Relaxed structures: I4/mmm BaO2(001) on P-1 HfZrO4(001) [baddeleyite (001)]

2 cells of BaO2(001) on 1 of HfZrO4(001), with [1-10] along [100]; the film is strained by −3.1% and −4.5% in the plane and +2.0% along its normal. The learned potential PET-MAD placed the film on the substrate, for up to three pairs of terminations. DFT then relaxed up to 6 Å on each side of the interface, with the rest of the substrate held and the rest of the film rigid, and the same atoms of each slab alone.

The interface (12 Ba, 8 Hf, 56 O and 8 Zr atoms), relaxed in r2SCAN+rVV10:
84
Lattice="5.1182 0 0 0.0125 5.1936 0 0 0 56" pbc="T T F"
O 2.811 3.72 7.542
O 5.106 1.075 7.884
Zr 1.569 5.01 8.438
Hf 3.939 2.479 8.719
O 0.357 3.677 9.2
O 2.361 1.356 9.607
O 2.75 3.999 10.112
O 4.689 1.725 10.648
Hf 1.266 2.856 11.023
Zr 3.507 0.26 11.405
O 0.067 4.308 11.768
O 1.918 1.36 12.364
O 2.393 3.861 12.674
O 4.216 0.894 13.36
Zr 0.838 4.999 13.635
Hf 3.048 2.41 14.063
O 4.775 3.48 14.34
O 1.483 1.296 15.043
O 1.979 3.943 15.259
O 3.805 1.758 15.963
Hf 0.415 2.828 16.24
Zr 2.624 0.239 16.668
O 4.364 4.344 16.943
O 1.045 1.368 17.655
O 1.555 3.859 17.871
O 3.354 0.883 18.584
Zr 5.094 4.988 18.859
Hf 2.185 2.399 19.287
O 3.913 3.469 19.564
O 0.621 1.284 20.267
O 1.117 3.932 20.483
O 2.943 1.747 21.187
Hf 4.67 2.817 21.464
Zr 1.762 0.228 21.892
O 3.502 4.333 22.167
O 0.194 1.357 22.862
O 0.686 3.855 23.148
O 2.507 0.89 23.787
Zr 4.223 4.978 24.107
Hf 1.318 2.364 24.51
O 3.052 3.46 24.803
O 4.927 1.24 25.431
O 0.273 3.914 25.877
O 2.177 1.605 26.38
Hf 3.76 2.797 26.71
Zr 0.972 0.236 27.168
O 2.782 4.333 27.539
O 4.969 1.755 27.921
O 0.518 4.596 29.249
O 2.804 2.037 29.665
Ba 3.035 4.66 30.183
Ba 0.305 2.164 30.405
O 0.504 4.789 30.727
O 2.84 2.056 31.151
O 0.348 2.082 33.077
O 2.942 4.665 33.066
Ba 2.912 2.07 33.776
Ba 0.378 4.675 33.842
O 0.363 2.074 34.556
O 2.928 4.671 34.556
O 2.922 2.075 36.537
O 0.369 4.671 36.537
Ba 0.363 2.076 37.284
Ba 2.929 4.673 37.284
O 2.922 2.074 38.03
O 0.369 4.671 38.03
O 0.363 2.075 40.011
O 2.929 4.671 40.011
Ba 2.922 2.076 40.759
Ba 0.37 4.673 40.759
O 0.363 2.074 41.505
O 2.928 4.671 41.505
O 2.922 2.075 43.486
O 0.369 4.671 43.486
Ba 0.362 2.073 44.221
Ba 2.927 4.67 44.221
O 2.921 2.075 44.969
O 0.368 4.672 44.969
O 0.362 2.068 46.936
O 2.927 4.665 46.936
Ba 2.922 2.065 47.673
Ba 0.369 4.662 47.673
O 0.363 2.065 48.43
O 2.929 4.662 48.43

The strained slab of I4/mmm BaO2(001) alone (12 Ba and 24 O atoms), relaxed in r2SCAN+rVV10:
36
Lattice="5.1182 0 0 0.0125 5.1936 0 0 0 32" pbc="T T F"
O 2.926 2.075 6.591
O 0.374 4.673 6.591
Ba 0.369 2.075 7.347
Ba 2.933 4.672 7.349
O 2.925 2.078 8.085
O 0.373 4.676 8.085
O 0.368 2.087 10.052
O 2.934 4.682 10.052
Ba 2.929 2.083 10.8
Ba 0.376 4.681 10.797
O 0.37 2.085 11.534
O 2.935 4.682 11.534
O 2.929 2.086 13.515
O 0.376 4.683 13.515
Ba 0.37 2.087 14.262
Ba 2.936 4.684 14.262
O 2.929 2.085 15.009
O 0.376 4.682 15.009
O 0.37 2.086 16.99
O 2.935 4.683 16.99
Ba 2.929 2.087 17.737
Ba 0.376 4.684 17.737
O 0.37 2.085 18.483
O 2.935 4.682 18.483
O 2.929 2.086 20.465
O 0.376 4.683 20.465
Ba 0.368 2.084 21.199
Ba 2.934 4.681 21.199
O 2.928 2.087 21.948
O 0.375 4.683 21.948
O 0.369 2.079 23.914
O 2.934 4.676 23.914
Ba 2.929 2.077 24.652
Ba 0.376 4.673 24.652
O 0.37 2.077 25.409
O 2.935 4.673 25.409

The interface (12 Ba, 8 Hf, 56 O and 8 Zr atoms), relaxed in r2SCAN+rVV10:
84
Lattice="5.1182 0 0 0.0125 5.1936 0 0 0 56" pbc="T T F"
O 3.239 4.133 7.535
O 0.469 1.612 7.856
Hf 2.005 2.866 8.459
Zr 4.379 0.219 8.664
O 0.769 4.178 9.2
O 2.803 1.336 9.595
O 3.156 3.843 10.118
O 5.11 0.973 10.635
Zr 1.675 5.004 11.028
Hf 3.931 2.415 11.411
O 0.477 3.546 11.775
O 2.356 1.329 12.362
O 2.816 3.974 12.679
O 4.668 1.769 13.35
Hf 1.277 2.839 13.627
Zr 3.487 0.25 14.055
O 0.108 4.355 14.33
O 1.907 1.379 15.042
O 2.418 3.871 15.258
O 4.216 0.894 15.97
Zr 0.838 4.999 16.246
Hf 3.048 2.41 16.674
O 4.775 3.48 16.951
O 1.483 1.296 17.654
O 1.979 3.943 17.87
O 3.805 1.758 18.574
Hf 0.415 2.828 18.851
Zr 2.624 0.239 19.279
O 4.364 4.344 19.554
O 1.045 1.368 20.266
O 1.555 3.859 20.482
O 3.354 0.883 21.194
Zr 5.094 4.988 21.47
Hf 2.185 2.399 21.898
O 3.913 3.469 22.175
O 0.631 1.278 22.861
O 1.112 3.928 23.142
O 2.951 1.739 23.787
Hf 4.654 2.824 24.096
Zr 1.763 0.244 24.505
O 3.516 4.345 24.791
O 0.244 1.394 25.438
O 0.713 3.878 25.872
O 2.594 0.978 26.391
Zr 4.199 4.994 26.75
Hf 1.389 2.363 27.125
O 3.194 3.421 27.498
O 0.264 0.892 27.954
O 0.967 3.264 29.116
O 3.234 0.427 29.68
Ba 3.472 3.002 30.098
Ba 0.74 0.311 30.434
O 0.928 2.875 30.551
O 3.28 0.415 31.164
O 0.782 0.426 33.097
O 3.37 3.028 33.083
Ba 3.344 0.43 33.781
Ba 0.807 3.023 33.886
O 0.794 0.428 34.576
O 3.359 3.025 34.576
O 3.353 0.429 36.557
O 0.801 3.025 36.557
Ba 0.794 0.43 37.304
Ba 3.36 3.026 37.304
O 3.353 0.428 38.05
O 0.8 3.025 38.05
O 0.794 0.429 40.032
O 3.36 3.025 40.032
Ba 3.354 0.43 40.779
Ba 0.801 3.026 40.779
O 0.794 0.428 41.525
O 3.359 3.025 41.525
O 3.353 0.429 43.506
O 0.801 3.025 43.506
Ba 0.793 0.427 44.241
Ba 3.358 3.023 44.241
O 3.352 0.429 44.989
O 0.799 3.026 44.989
O 0.793 0.422 46.956
O 3.359 3.018 46.956
Ba 3.353 0.419 47.694
Ba 0.801 3.016 47.694
O 0.794 0.419 48.45
O 3.36 3.016 48.45
